Relaxed structures from a DFT study of the coincidence interface of Cu(111) with O-terminated α-Al2O3(0001)

They can include metastable forms and reference structures, such as a clean host or a free molecule. Learned potentials proposed many of the starting structures, and made any amorphous part.

A slab (Al32Cu90O60), relaxed in r2SCAN with the first 33 atoms held:
182
Lattice="8.8491 2.1896 0 -6.3208 6.5688 0 0 0 35.2116" pbc="T T F"
Al 1.897 1.818 15.581
Al 6.303 2.926 15.565
Al -1.265 5.08 15.565
Al 3.182 6.207 15.565
Al -0.604 2.544 15.79
Al 3.776 3.621 15.79
Al -3.802 5.858 15.79
Al 0.633 6.927 15.81
O 2.904 0.744 16.708
O 0.463 1.484 16.708
O 2.324 3.227 16.708
O 4.886 2.599 16.77
O -0.274 4.016 16.77
O 6.788 4.304 16.77
O -2.701 4.811 16.77
O 4.132 5.098 16.77
O 3.607 7.597 16.77
O 7.201 1.835 16.852
O 1.788 5.975 16.852
O -0.77 6.403 16.852
Cu 5.689 5.467 17.871
Cu 0.541 5.308 18.16
Cu 2.081 7.658 18.16
Cu -0.724 7.816 18.16
Cu 7.023 3.24 18.364
Cu 3.094 5.427 18.364
Cu -1.897 5.546 18.364
Cu 0.682 1.069 18.464
Cu 3.153 1.141 18.464
Cu -0.691 3.241 18.465
Cu 1.855 3.245 18.464
Cu 4.423 3.348 18.465
Cu -4.362 5.434 18.465
Cu -0.999 1.058 6.558
Cu 3.426 2.153 6.559
Cu 0.842 2.975 6.559
Cu -1.738 3.611 6.559
Cu 5.267 4.07 6.559
Cu -4.159 4.343 6.559
Cu 2.687 4.706 6.558
Cu 0.265 5.438 6.558
Cu -2.317 6.259 6.558
Cu -4.899 6.895 6.559
Cu 2.106 7.353 6.558
Cu -0.473 7.99 6.558
O 0.424 1.554 7.904
O -2.02 2.131 7.905
O 4.848 2.649 7.904
O 2.404 3.226 7.904
O -0.298 3.959 7.904
O -2.736 4.839 7.905
O 4.126 5.054 7.905
O -5.18 5.416 7.904
O 1.688 5.933 7.905
O -0.756 6.511 7.905
O -3.458 7.243 7.904
O 0.966 8.338 7.905
Al 1.897 1.818 8.922
Al 6.321 2.912 8.923
Al -1.263 5.102 8.923
Al 3.161 6.198 8.923
Al 0.633 6.927 9.15
Al -0.632 2.547 9.15
Al 3.793 3.643 9.15
Al -3.791 5.833 9.15
O 1.514 0.446 10.128
O 5.939 1.541 10.131
O 3.277 2.172 10.128
O 0.9 2.836 10.128
O 7.7 3.265 10.13
O -1.646 3.731 10.129
O 5.325 3.93 10.129
O 2.776 4.827 10.13
O 0.116 5.457 10.131
O -2.257 6.121 10.13
O 4.54 6.551 10.129
O 2.164 7.215 10.131
Al 1.263 4.373 11.027
Al 5.689 5.467 11.023
Al -1.895 7.659 11.027
Al 2.53 8.75 11.027
Al 1.897 1.818 11.489
Al 6.324 2.912 11.49
Al -1.264 5.105 11.49
Al 3.159 6.195 11.49
O 0.383 1.343 12.334
O -2.182 2.269 12.339
O 4.817 2.438 12.342
O 2.242 3.367 12.334
O -0.1 4.037 12.342
O -2.774 4.629 12.339
O 4.327 5.125 12.339
O -3.255 7.314 12.334
O 3.502 7.737 12.342
O 1.65 5.727 12.35
O -0.915 6.646 12.35
O 1.163 8.408 12.35
Al -0.629 2.548 13.227
Al 3.792 3.641 13.227
Al -3.793 5.834 13.227
Al 0.633 6.927 13.24
Al 1.269 4.37 13.696
Al 5.689 5.467 13.686
Al -1.899 7.655 13.696
Al 2.529 8.756 13.696
O 3.376 2.289 14.525
O 0.749 2.864 14.525
O -4.756 6.87 14.525
O -1.058 1.182 14.551
O -1.605 3.579 14.553
O 5.173 3.971 14.553
O -4.198 4.474 14.553
O 2.823 4.696 14.551
O 0.233 5.565 14.582
O -2.395 6.146 14.551
O 2.013 7.262 14.582
O -0.347 7.955 14.582
Cu 0.633 6.927 20.205
Cu -1.928 2.523 20.392
Cu 5.696 2.53 20.397
Cu 8.221 2.515 20.402
Cu -3.122 4.722 20.392
Cu -0.62 4.753 20.397
Cu 1.867 4.752 20.402
Cu 4.42 4.778 20.392
Cu -1.868 6.946 20.402
Cu 3.142 6.93 20.397
Cu 0.619 2.537 20.474
Cu 3.159 2.566 20.474
Cu -4.407 6.92 20.474
Cu 6.946 1.8 22.438
Cu -0.612 6.2 22.438
Cu 1.884 6.213 22.438
Cu -0.647 1.801 22.482
Cu 1.897 1.818 22.513
Cu 4.428 1.817 22.484
Cu -1.887 3.996 22.456
Cu 0.632 4.011 22.484
Cu 3.153 4.03 22.482
Cu 5.675 4.006 22.456
Cu -5.69 6.195 22.484
Cu -3.137 6.193 22.482
Cu 4.431 6.21 22.456
Cu 0.628 1.087 24.545
Cu 3.165 1.085 24.545
Cu -0.632 3.273 24.532
Cu 1.898 3.283 24.545
Cu 4.422 3.281 24.532
Cu 6.944 3.27 24.523
Cu -4.42 5.469 24.532
Cu -1.884 5.463 24.523
Cu 0.637 5.471 24.525
Cu 3.159 5.48 24.523
Cu 5.689 5.467 24.522
Cu -0.63 7.652 24.525
Cu 1.891 7.658 24.525
Cu -1.898 2.545 26.582
Cu 0.632 2.548 26.594
Cu 3.162 2.549 26.594
Cu 5.687 2.546 26.585
Cu 8.214 2.548 26.589
Cu -3.156 4.737 26.582
Cu -0.629 4.736 26.585
Cu 1.898 4.74 26.589
Cu 4.424 4.741 26.582
Cu -4.424 6.926 26.594
Cu -1.894 6.924 26.589
Cu 0.633 6.927 26.586
Cu 3.161 6.93 26.585
Cu -0.633 1.818 28.629
Cu 1.897 1.818 28.632
Cu 4.426 1.818 28.629
Cu 6.952 1.818 28.626
Cu -1.895 4.006 28.623
Cu 0.632 4.008 28.629
Cu 3.162 4.01 28.629
Cu 5.688 4.008 28.623
Cu -5.688 6.197 28.629
Cu -3.158 6.196 28.629
Cu -0.63 6.196 28.626
Cu 1.898 6.199 28.626
Cu 4.427 6.198 28.623

A slab (Al32Cu90O60, net moment 3.3 μB), relaxed in r2SCAN with the first 33 atoms held:
182
Lattice="8.8491 2.1896 0 -6.3208 6.5688 0 0 0 35.2116" pbc="T T F"
Al 1.897 1.817 15.581
Al 6.303 2.925 15.565
Al -1.265 5.079 15.565
Al 3.182 6.206 15.565
Al -0.604 2.543 15.79
Al 3.776 3.62 15.79
Al -3.802 5.858 15.79
Al 0.633 6.926 15.81
O 2.904 0.743 16.708
O 0.463 1.483 16.708
O 2.324 3.227 16.708
O 4.886 2.599 16.77
O -0.274 4.015 16.77
O 6.788 4.303 16.77
O -2.701 4.81 16.77
O 4.132 5.097 16.77
O 3.608 7.597 16.77
O 7.201 1.834 16.852
O 1.788 5.974 16.852
O -0.769 6.402 16.852
Cu 5.69 5.467 17.871
Cu 0.541 5.307 18.16
Cu 2.081 7.657 18.16
Cu -0.724 7.815 18.16
Cu 7.023 3.239 18.364
Cu 3.094 5.426 18.364
Cu -1.897 5.546 18.364
Cu 0.682 1.068 18.464
Cu 3.153 1.14 18.464
Cu -0.691 3.24 18.465
Cu 1.856 3.244 18.464
Cu 4.423 3.347 18.465
Cu -4.362 5.434 18.465
Cu -0.999 1.058 6.558
Cu 3.425 2.153 6.558
Cu 0.842 2.973 6.558
Cu -1.738 3.61 6.558
Cu 5.267 4.069 6.558
Cu -4.159 4.342 6.558
Cu 2.688 4.705 6.558
Cu 0.265 5.437 6.558
Cu -2.318 6.257 6.558
Cu -4.897 6.895 6.558
Cu 2.107 7.353 6.558
Cu -0.473 7.99 6.558
O 0.424 1.555 7.902
O -2.018 2.129 7.903
O 4.849 2.65 7.902
O 2.406 3.224 7.902
O -0.299 3.958 7.902
O -2.736 4.839 7.903
O 4.125 5.053 7.903
O -5.179 5.414 7.902
O 1.689 5.934 7.903
O -0.754 6.508 7.903
O -3.46 7.242 7.902
O 0.964 8.337 7.903
Al 1.897 1.817 8.923
Al 6.321 2.912 8.923
Al -1.262 5.101 8.923
Al 3.161 6.198 8.923
Al -0.631 2.546 9.151
Al 3.792 3.643 9.151
Al -3.791 5.832 9.151
Al 0.633 6.926 9.151
O 1.513 0.445 10.128
O 5.939 1.54 10.13
O 3.277 2.171 10.128
O 0.901 2.836 10.128
O 7.701 3.263 10.13
O -1.647 3.73 10.128
O 5.326 3.93 10.128
O 2.776 4.827 10.13
O 0.117 5.456 10.13
O -2.257 6.12 10.13
O 4.541 6.55 10.128
O 2.164 7.214 10.13
Al 1.263 4.372 11.028
Al 5.69 5.467 11.023
Al -1.895 7.658 11.028
Al 2.53 8.75 11.028
Al 1.897 1.817 11.49
Al 6.324 2.911 11.491
Al -1.264 5.104 11.491
Al 3.159 6.195 11.491
O 0.383 1.342 12.333
O -2.182 2.268 12.339
O 4.817 2.438 12.342
O 2.242 3.366 12.333
O -0.1 4.036 12.342
O -2.775 4.628 12.339
O 4.327 5.125 12.339
O 1.65 5.726 12.35
O -0.915 6.645 12.35
O -3.255 7.313 12.333
O 3.503 7.737 12.342
O 1.164 8.408 12.35
Al -0.629 2.547 13.227
Al 3.792 3.64 13.227
Al -3.793 5.834 13.227
Al 0.633 6.926 13.241
Al 1.269 4.37 13.697
Al 5.69 5.467 13.686
Al -1.899 7.654 13.697
Al 2.529 8.755 13.697
O 3.376 2.289 14.524
O 0.749 2.863 14.524
O -4.755 6.87 14.524
O -1.058 1.181 14.55
O -1.605 3.578 14.553
O 5.173 3.97 14.553
O -4.197 4.473 14.553
O 2.824 4.695 14.55
O 0.233 5.564 14.581
O -2.395 6.145 14.55
O 2.013 7.261 14.581
O -0.347 7.954 14.581
Cu 0.633 6.926 20.205
Cu -1.928 2.523 20.393
Cu 5.696 2.53 20.398
Cu 8.221 2.514 20.402
Cu -3.122 4.721 20.393
Cu -0.62 4.752 20.398
Cu 1.867 4.751 20.402
Cu 4.42 4.777 20.393
Cu -1.868 6.945 20.402
Cu 3.143 6.929 20.398
Cu 0.619 2.536 20.474
Cu 3.159 2.565 20.474
Cu -4.407 6.92 20.474
Cu 6.947 1.799 22.438
Cu -0.612 6.2 22.438
Cu 1.885 6.212 22.438
Cu -0.646 1.8 22.483
Cu 1.897 1.817 22.514
Cu 4.428 1.817 22.485
Cu -1.887 3.995 22.457
Cu 0.632 4.01 22.485
Cu 3.153 4.029 22.483
Cu 5.675 4.006 22.457
Cu -5.69 6.195 22.485
Cu -3.137 6.192 22.483
Cu 4.431 6.21 22.457
Cu 0.628 1.086 24.546
Cu 3.165 1.084 24.546
Cu -0.632 3.273 24.533
Cu 1.898 3.282 24.546
Cu 4.422 3.28 24.533
Cu 6.944 3.269 24.524
Cu -4.42 5.469 24.533
Cu -1.884 5.462 24.524
Cu 0.637 5.471 24.526
Cu 3.159 5.479 24.524
Cu 5.69 5.467 24.523
Cu -0.63 7.651 24.526
Cu 1.892 7.658 24.526
Cu -1.897 2.544 26.583
Cu 0.632 2.547 26.595
Cu 3.162 2.548 26.595
Cu 5.687 2.545 26.586
Cu 8.215 2.547 26.59
Cu -3.156 4.737 26.583
Cu -0.628 4.736 26.586
Cu 1.898 4.74 26.59
Cu 4.424 4.74 26.583
Cu -4.423 6.926 26.595
Cu -1.894 6.924 26.59
Cu 0.633 6.926 26.587
Cu 3.161 6.93 26.586
Cu -0.633 1.817 28.63
Cu 1.897 1.817 28.633
Cu 4.426 1.817 28.63
Cu 6.952 1.817 28.627
Cu -1.895 4.005 28.624
Cu 0.632 4.008 28.63
Cu 3.162 4.009 28.63
Cu 5.688 4.008 28.624
Cu -5.688 6.196 28.63
Cu -3.158 6.195 28.63
Cu -0.63 6.195 28.627
Cu 1.898 6.198 28.627
Cu 4.427 6.198 28.624

A slab (Al32Cu91O60), relaxed in r2SCAN with the first 33 atoms held:
183
Lattice="8.8491 2.1896 0 -6.3208 6.5688 0 0 0 35.834" pbc="T T F"
Al 1.896 1.819 14.19
Al 6.302 2.927 14.174
Al -1.266 5.081 14.174
Al 3.181 6.208 14.174
Al -0.605 2.545 14.399
Al 3.775 3.622 14.399
Al -3.803 5.859 14.399
Al 0.632 6.928 14.419
O 2.903 0.744 15.317
O 0.462 1.484 15.317
O 2.323 3.228 15.317
O 4.885 2.6 15.379
O -0.275 4.017 15.379
O 6.787 4.305 15.379
O -2.702 4.812 15.379
O 4.132 5.099 15.379
O 3.607 7.598 15.379
O 7.2 1.836 15.461
O 1.787 5.976 15.461
O -0.77 6.404 15.461
Cu 5.689 5.468 16.48
Cu 0.541 5.309 16.769
Cu 2.08 7.658 16.769
Cu -0.724 7.817 16.769
Cu 7.022 3.241 16.973
Cu 3.093 5.427 16.973
Cu -1.898 5.547 16.973
Cu 0.682 1.07 17.073
Cu 3.152 1.142 17.073
Cu -0.692 3.242 17.074
Cu 1.855 3.245 17.073
Cu 4.422 3.349 17.074
Cu -4.363 5.435 17.074
O -0.372 4.936 6.093
O 2.304 3.691 6.438
O 3.396 4.599 6.352
O -4.489 4.966 6.378
O 1.738 6.649 6.398
O 0.154 1.741 6.521
O -1.326 2.073 6.458
O 4.982 2.816 6.54
O -3.118 4.55 6.506
O -0.685 6.314 6.468
O 2.648 0.683 6.568
O 1.416 8.072 6.566
Al 6.565 2.768 7.21
Al 1.873 2.052 7.274
Al -1.578 5.071 7.413
Al 3.181 6.162 7.471
Al 3.991 3.565 7.826
Al -3.909 6.02 7.837
Al 0.594 6.833 7.868
Al -0.618 2.467 8.087
O 5.913 1.522 8.658
O 3.253 2.171 8.686
O 0.942 2.895 8.723
O -1.67 3.743 8.685
O 2.815 4.823 8.746
O -2.301 6.119 8.715
O 1.401 0.492 8.812
O 7.679 3.162 8.775
O 5.404 4 8.774
O 0.098 5.395 8.76
O 4.518 6.579 8.766
O 2.17 7.164 8.799
Al 4.412 1.099 9.598
Al -3.181 3.315 9.662
Al 1.303 4.396 9.657
Al 2.505 8.697 9.707
Al 1.881 1.806 10.048
Al 6.306 2.929 10.032
Al -1.238 5.116 10.072
Al 3.167 6.192 10.092
O -2.172 2.277 10.947
O 4.81 2.443 10.916
O 2.243 3.355 10.939
O -0.102 4.029 10.947
O -2.758 4.643 10.94
O -0.915 6.655 10.937
O -3.259 7.317 10.923
O 0.373 1.351 10.962
O 7.455 1.844 10.973
O 4.327 5.138 10.978
O 1.656 5.722 10.981
O 3.49 7.724 10.998
Al -0.632 2.55 11.844
Al 3.792 3.637 11.828
Al -3.79 5.841 11.834
Al 0.627 6.929 11.85
Al -0.003 0.002 12.322
Al 1.269 4.367 12.306
Al 5.691 5.465 12.299
Al -1.901 7.658 12.282
O 3.379 2.288 13.131
O 0.749 2.868 13.144
O -4.755 6.874 13.143
O -1.06 1.183 13.175
O -1.607 3.58 13.17
O 5.174 3.967 13.165
O -4.19 4.475 13.173
O 2.821 4.693 13.168
O 0.23 5.564 13.192
O -2.394 6.151 13.155
O 2.008 7.265 13.205
O -0.355 7.954 13.191
Cu 0.632 6.928 18.814
Cu -1.929 2.524 19.001
Cu 5.695 2.531 19.006
Cu 8.22 2.516 19.012
Cu -3.122 4.723 19.001
Cu -0.62 4.753 19.006
Cu 1.866 4.753 19.012
Cu 4.419 4.78 19.001
Cu -1.869 6.947 19.012
Cu 3.142 6.931 19.006
Cu 0.618 2.538 19.084
Cu 3.158 2.566 19.084
Cu -4.408 6.922 19.085
Cu 6.945 1.801 21.048
Cu -0.612 6.201 21.048
Cu 1.884 6.214 21.048
Cu -0.648 1.802 21.093
Cu 1.896 1.819 21.127
Cu 4.427 1.818 21.096
Cu -1.887 3.997 21.066
Cu 0.632 4.011 21.096
Cu 3.153 4.031 21.093
Cu 5.674 4.007 21.066
Cu -5.69 6.197 21.096
Cu -3.137 6.194 21.093
Cu 4.431 6.212 21.066
Cu -0.632 3.274 23.147
Cu 4.42 3.282 23.147
Cu 6.943 3.271 23.136
Cu -4.42 5.471 23.147
Cu -1.884 5.464 23.136
Cu 0.637 5.472 23.139
Cu 3.159 5.481 23.136
Cu 5.689 5.469 23.134
Cu -0.631 7.653 23.139
Cu 1.891 7.66 23.139
Cu 0.627 1.088 23.161
Cu 3.164 1.086 23.161
Cu 1.897 3.284 23.161
Cu -1.898 2.546 25.2
Cu 3.161 2.549 25.213
Cu 5.686 2.547 25.204
Cu 8.212 2.549 25.207
Cu 0.632 2.55 25.213
Cu -3.157 4.739 25.2
Cu -0.628 4.737 25.204
Cu 1.899 4.743 25.207
Cu 4.423 4.742 25.2
Cu -4.425 6.928 25.213
Cu -1.894 6.924 25.207
Cu 0.632 6.928 25.205
Cu 3.16 6.932 25.204
Cu -0.633 1.82 27.265
Cu 1.896 1.819 27.269
Cu 4.425 1.818 27.266
Cu 6.951 1.819 27.265
Cu -1.895 4.008 27.26
Cu 0.634 4.01 27.266
Cu 3.162 4.01 27.265
Cu 5.688 4.009 27.26
Cu -5.69 6.2 27.266
Cu -3.16 6.197 27.265
Cu -0.631 6.197 27.265
Cu 1.897 6.2 27.265
Cu 4.425 6.2 27.26
Cu 0.632 1.09 29.309
Cu 3.16 1.089 29.309
Cu -0.631 3.28 29.306
Cu 1.897 3.279 29.309
Cu 4.425 3.278 29.306
Cu 6.952 3.279 29.305
Cu -4.425 5.469 29.306
Cu -1.896 5.468 29.305
Cu 0.634 5.469 29.308
Cu 3.161 5.469 29.305
Cu 5.689 5.469 29.302
Cu -0.633 7.657 29.308
Cu 1.896 7.66 29.308

A periodic cell (Al32Cu90O60), relaxed in r2SCAN with the first 33 atoms held:
182
Lattice="8.8491 2.1896 0 -6.3208 6.5688 0 -5.0566 1.4597 24.2337" pbc="T T T"
Cu 1.896 1.819 0.539
Cu 5.597 3.849 0.828
Cu -1.713 4.009 0.828
Cu 4.332 6.357 0.828
Cu -0.7 1.778 1.032
Cu 3.159 4.087 1.032
Cu -3.091 6.16 1.032
Cu 4.365 1.782 1.133
Cu 0.694 3.975 1.133
Cu -0.583 6.179 1.132
Cu -5.691 6.268 1.133
Cu 1.888 6.251 1.132
Cu 0.591 8.354 1.132
Al -5.668 4.018 22.467
Al -1.266 5.081 22.467
Al -8.868 7.306 22.467
Al -4.425 8.388 22.482
Al -0.605 2.545 22.691
Al 3.775 3.622 22.691
Al -3.803 5.859 22.691
Al 0.632 6.928 22.712
O 2.323 3.228 23.61
O -3.418 7.313 23.61
O -5.859 8.053 23.61
O -4.718 2.909 23.672
O -0.275 4.017 23.672
O -2.702 4.812 23.672
O -5.242 5.409 23.672
O -8.383 8.684 23.672
O -1.436 9.169 23.672
O -7.062 3.786 23.754
O -7.97 6.215 23.754
O -0.77 6.404 23.754
Cu -3.16 3.279 2.874
Cu 0.627 1.132 3.056
Cu -0.652 3.284 3.063
Cu 1.936 3.262 3.056
Cu 4.439 3.294 3.063
Cu 6.924 3.295 3.07
Cu -4.419 5.448 3.063
Cu -1.896 5.435 3.07
Cu 0.648 5.462 3.143
Cu 3.189 5.486 3.07
Cu -3.195 7.632 3.056
Cu -0.645 7.647 3.143
Cu 1.893 7.675 3.143
Cu 3.173 2.537 5.114
Cu -1.908 2.568 5.109
Cu 0.636 2.566 5.114
Cu -3.171 4.719 5.109
Cu 1.919 4.732 5.147
Cu 4.447 4.739 5.109
Cu -4.441 6.923 5.114
Cu -1.914 6.911 5.147
Cu -6.959 6.951 5.147
Cu 5.695 2.553 5.153
Cu -0.639 4.741 5.153
Cu 0.632 6.928 5.189
Cu 3.161 6.921 5.153
Cu -0.631 1.838 7.186
Cu 1.896 1.819 7.159
Cu -4.428 3.991 7.202
Cu -1.91 4.02 7.202
Cu 0.624 4.017 7.191
Cu 3.176 3.998 7.186
Cu 5.705 4.015 7.202
Cu -5.692 6.187 7.191
Cu -3.177 6.19 7.186
Cu -0.646 6.207 7.22
Cu 1.896 6.182 7.22
Cu -1.885 8.39 7.191
Cu 0.646 8.395 7.22
Cu 1.868 3.28 9.212
Cu -5.676 7.632 9.212
Cu -3.145 7.681 9.212
Cu -1.862 1.087 9.284
Cu -3.16 3.279 9.285
Cu -0.656 3.293 9.261
Cu 4.449 3.292 9.261
Cu -4.426 5.44 9.261
Cu 3.142 5.44 9.284
Cu -1.912 5.499 9.284
Cu 0.596 5.475 9.276
Cu 1.908 7.623 9.276
Cu -0.608 7.686 9.276
Cu 0.573 2.44 11.243
Cu 3.095 2.654 11.243
Cu -4.301 6.931 11.243
Cu -1.91 2.498 11.346
Cu 1.748 4.706 11.322
Cu -3.109 4.752 11.346
Cu 4.387 4.776 11.346
Cu -6.851 6.816 11.322
Cu -1.851 7.072 11.322
Cu -5.649 4.689 11.37
Cu -0.695 4.729 11.37
Cu 0.632 6.928 11.38
Cu -0.609 9.177 11.37
Cu -3.503 1.84 13.425
Cu -1.743 3.701 13.425
Cu -4.235 4.295 13.425
Cu 2.856 4.664 13.402
Cu -6.808 5.234 13.431
Cu 0.356 5.46 13.431
Cu -2.44 6.134 13.402
Cu -7.368 7.796 13.402
Cu -0.502 7.901 13.431
Cu 0.919 3.089 13.462
Cu -5.036 6.907 13.462
Cu -2.837 8.599 13.462
O -2.035 2.157 14.833
O -4.694 2.865 14.833
O 2.431 3.218 14.793
O -0.295 3.973 14.817
O -2.752 4.814 14.833
O -5.195 5.413 14.817
O 1.696 5.933 14.8
O -7.888 6.157 14.8
O -0.761 6.504 14.8
O -3.48 7.225 14.793
O -5.903 8.151 14.793
O -1.464 9.208 14.817
Al -5.696 4.004 15.825
Al -1.265 5.112 15.825
Al -8.842 7.289 15.825
Al -4.425 8.388 15.818
Al 0.632 6.928 16.044
Al -0.634 2.559 16.053
Al 3.802 3.64 16.053
Al -3.801 5.827 16.053
O -3.522 1.737 17.043
O 0.903 2.838 17.03
O -1.645 3.737 17.043
O -4.315 4.362 17.043
O 2.777 4.823 17.037
O -6.689 5.022 17.041
O 0.114 5.463 17.041
O -2.263 6.123 17.037
O -4.811 7.018 17.03
O -7.467 7.648 17.037
O -0.378 8.109 17.041
O -3.045 8.738 17.03
Al -3.16 3.279 17.927
Al 1.262 4.375 17.927
Al -6.321 6.56 17.927
Al -1.894 7.659 17.927
Al -5.691 4.007 18.391
Al -1.265 5.106 18.391
Al -8.847 7.292 18.391
Al -4.425 8.388 18.387
O -2.184 2.268 19.249
O -4.524 2.938 19.249
O 2.241 3.366 19.239
O -2.774 4.63 19.249
O -3.257 7.316 19.239
O -5.937 7.913 19.239
O -0.1 4.039 19.25
O -5.349 5.549 19.25
O 1.651 5.727 19.259
O -7.687 6.222 19.259
O -0.918 6.646 19.259
O -1.504 9.007 19.25
Al -0.629 2.549 20.127
Al 3.791 3.641 20.127
Al -3.794 5.836 20.127
Al 0.632 6.928 20.14
Al -3.16 3.279 20.587
Al 1.268 4.371 20.595
Al -6.321 6.567 20.595
Al -1.9 7.656 20.595
O 0.749 2.866 21.432
O -4.758 6.871 21.432
O -2.945 8.858 21.432
O -3.677 1.783 21.462
O -1.607 3.579 21.462
O -4.197 4.474 21.462
O 2.821 4.695 21.459
O -6.837 5.075 21.49
O 0.233 5.565 21.49
O -2.396 6.149 21.459
O -7.378 7.75 21.459
O -0.349 7.955 21.49

A slab (Al32Cu91O60, net moment 3.2 μB), relaxed in r2SCAN with the first 33 atoms held:
183
Lattice="8.8491 2.1896 0 -6.3208 6.5688 0 0 0 35.834" pbc="T T F"
Al 1.896 1.819 14.19
Al 6.302 2.927 14.174
Al -1.266 5.081 14.174
Al 3.181 6.208 14.174
Al -0.605 2.545 14.399
Al 3.775 3.622 14.399
Al -3.803 5.859 14.399
Al 0.632 6.928 14.419
O 2.903 0.744 15.317
O 0.462 1.484 15.317
O 2.323 3.228 15.317
O 4.885 2.6 15.379
O -0.275 4.017 15.379
O 6.787 4.305 15.379
O -2.702 4.812 15.379
O 4.132 5.099 15.379
O 3.607 7.598 15.379
O 7.2 1.836 15.461
O 1.787 5.976 15.461
O -0.77 6.404 15.461
Cu 5.689 5.468 16.48
Cu 0.541 5.309 16.769
Cu 2.08 7.658 16.769
Cu -0.724 7.817 16.769
Cu 7.022 3.241 16.973
Cu 3.093 5.427 16.973
Cu -1.898 5.547 16.973
Cu 0.682 1.07 17.073
Cu 3.152 1.142 17.073
Cu -0.692 3.242 17.074
Cu 1.855 3.245 17.073
Cu 4.422 3.349 17.074
Cu -4.363 5.435 17.074
O -0.525 4.606 5.945
O -0.806 5.94 5.988
O 3.454 4.631 6.348
O -4.563 5.059 6.391
O 0.148 1.659 6.548
O -1.333 2 6.454
O 4.924 2.703 6.547
O 2.318 3.71 6.534
O -3.176 4.58 6.537
O 1.587 6.533 6.487
O 2.706 0.704 6.568
O 1.267 7.988 6.576
Al 6.511 2.751 7.249
Al 1.863 2.083 7.258
Al -1.572 5.043 7.39
Al 3.18 6.147 7.424
Al 3.942 3.572 7.804
Al -3.902 5.988 7.856
Al 0.687 6.893 8.036
Al -0.63 2.437 8.079
O 5.899 1.518 8.686
O 3.247 2.163 8.684
O 0.928 2.893 8.707
O -1.674 3.73 8.667
O 5.41 3.978 8.719
O 0.069 5.389 8.66
O -2.273 6.134 8.667
O 1.415 0.494 8.801
O 7.675 3.142 8.788
O 2.806 4.843 8.753
O 4.523 6.568 8.768
O 2.222 7.196 8.83
Al 4.397 1.1 9.613
Al 1.297 4.394 9.64
Al 5.663 5.483 9.644
Al 2.531 8.721 9.736
Al 1.886 1.812 10.041
Al 6.307 2.924 10.049
Al -1.255 5.11 10.06
Al 3.182 6.191 10.093
O -2.171 2.278 10.928
O 4.805 2.443 10.913
O 2.241 3.359 10.926
O -0.105 4.032 10.913
O -2.764 4.643 10.919
O -0.911 6.649 10.913
O -3.259 7.311 10.913
O 0.38 1.357 10.955
O 4.334 5.125 10.964
O 1.643 5.729 10.951
O 3.496 7.726 11.005
O 1.138 8.412 10.976
Al -0.632 2.554 11.841
Al 3.787 3.636 11.832
Al -3.786 5.838 11.839
Al 0.625 6.927 11.854
Al -0.001 0 12.337
Al 1.27 4.369 12.3
Al 5.689 5.463 12.297
Al -1.902 7.659 12.29
O 3.375 2.289 13.12
O 0.747 2.869 13.129
O -2.393 6.148 13.142
O -4.75 6.876 13.137
O -1.063 1.187 13.163
O -1.605 3.583 13.152
O 5.174 3.964 13.154
O -4.19 4.474 13.162
O 2.823 4.696 13.152
O 0.227 5.565 13.176
O 2.007 7.26 13.197
O -0.354 7.953 13.18
Cu 0.632 6.928 18.813
Cu -1.929 2.524 19.001
Cu 5.695 2.531 19.006
Cu 8.22 2.515 19.012
Cu -3.122 4.723 19.002
Cu -0.62 4.753 19.006
Cu 1.866 4.753 19.011
Cu 4.419 4.78 19.001
Cu -1.869 6.947 19.012
Cu 3.142 6.931 19.006
Cu 0.618 2.538 19.084
Cu 3.158 2.566 19.084
Cu -4.408 6.922 19.084
Cu 6.945 1.801 21.048
Cu -0.612 6.201 21.048
Cu 1.884 6.214 21.048
Cu -0.648 1.801 21.093
Cu 1.896 1.819 21.127
Cu 4.426 1.818 21.096
Cu -1.887 3.997 21.066
Cu 0.632 4.011 21.096
Cu 3.153 4.031 21.093
Cu 5.673 4.007 21.066
Cu -5.691 6.197 21.096
Cu -3.138 6.194 21.093
Cu 4.43 6.212 21.066
Cu -0.632 3.274 23.147
Cu 4.42 3.281 23.147
Cu 6.942 3.271 23.136
Cu -4.42 5.471 23.147
Cu -1.885 5.463 23.136
Cu 0.636 5.472 23.139
Cu 3.159 5.481 23.136
Cu 5.688 5.468 23.135
Cu -0.631 7.652 23.139
Cu 1.89 7.66 23.139
Cu 0.627 1.088 23.161
Cu 3.164 1.086 23.161
Cu 1.897 3.284 23.161
Cu -1.898 2.546 25.2
Cu 0.632 2.55 25.213
Cu 3.161 2.549 25.213
Cu 5.685 2.546 25.204
Cu 8.212 2.549 25.207
Cu -3.157 4.738 25.2
Cu -0.629 4.737 25.204
Cu 1.898 4.743 25.207
Cu 4.423 4.742 25.2
Cu -4.425 6.928 25.213
Cu -1.894 6.924 25.207
Cu 0.632 6.928 25.205
Cu 3.159 6.932 25.204
Cu -0.634 1.82 27.265
Cu 1.896 1.819 27.269
Cu 4.424 1.817 27.266
Cu 6.951 1.819 27.265
Cu -1.896 4.008 27.26
Cu 0.633 4.01 27.266
Cu 3.161 4.01 27.265
Cu 5.687 4.009 27.26
Cu -5.691 6.199 27.266
Cu -3.16 6.197 27.265
Cu -0.631 6.197 27.265
Cu 1.897 6.2 27.265
Cu 4.425 6.199 27.26
Cu 0.631 1.09 29.309
Cu 3.16 1.088 29.309
Cu -0.632 3.279 29.306
Cu 1.897 3.279 29.309
Cu 4.424 3.278 29.306
Cu 6.952 3.279 29.305
Cu -4.426 5.469 29.306
Cu -1.896 5.468 29.305
Cu 0.633 5.468 29.308
Cu 3.161 5.469 29.305
Cu 5.688 5.468 29.302
Cu -0.633 7.657 29.308
Cu 1.895 7.659 29.308
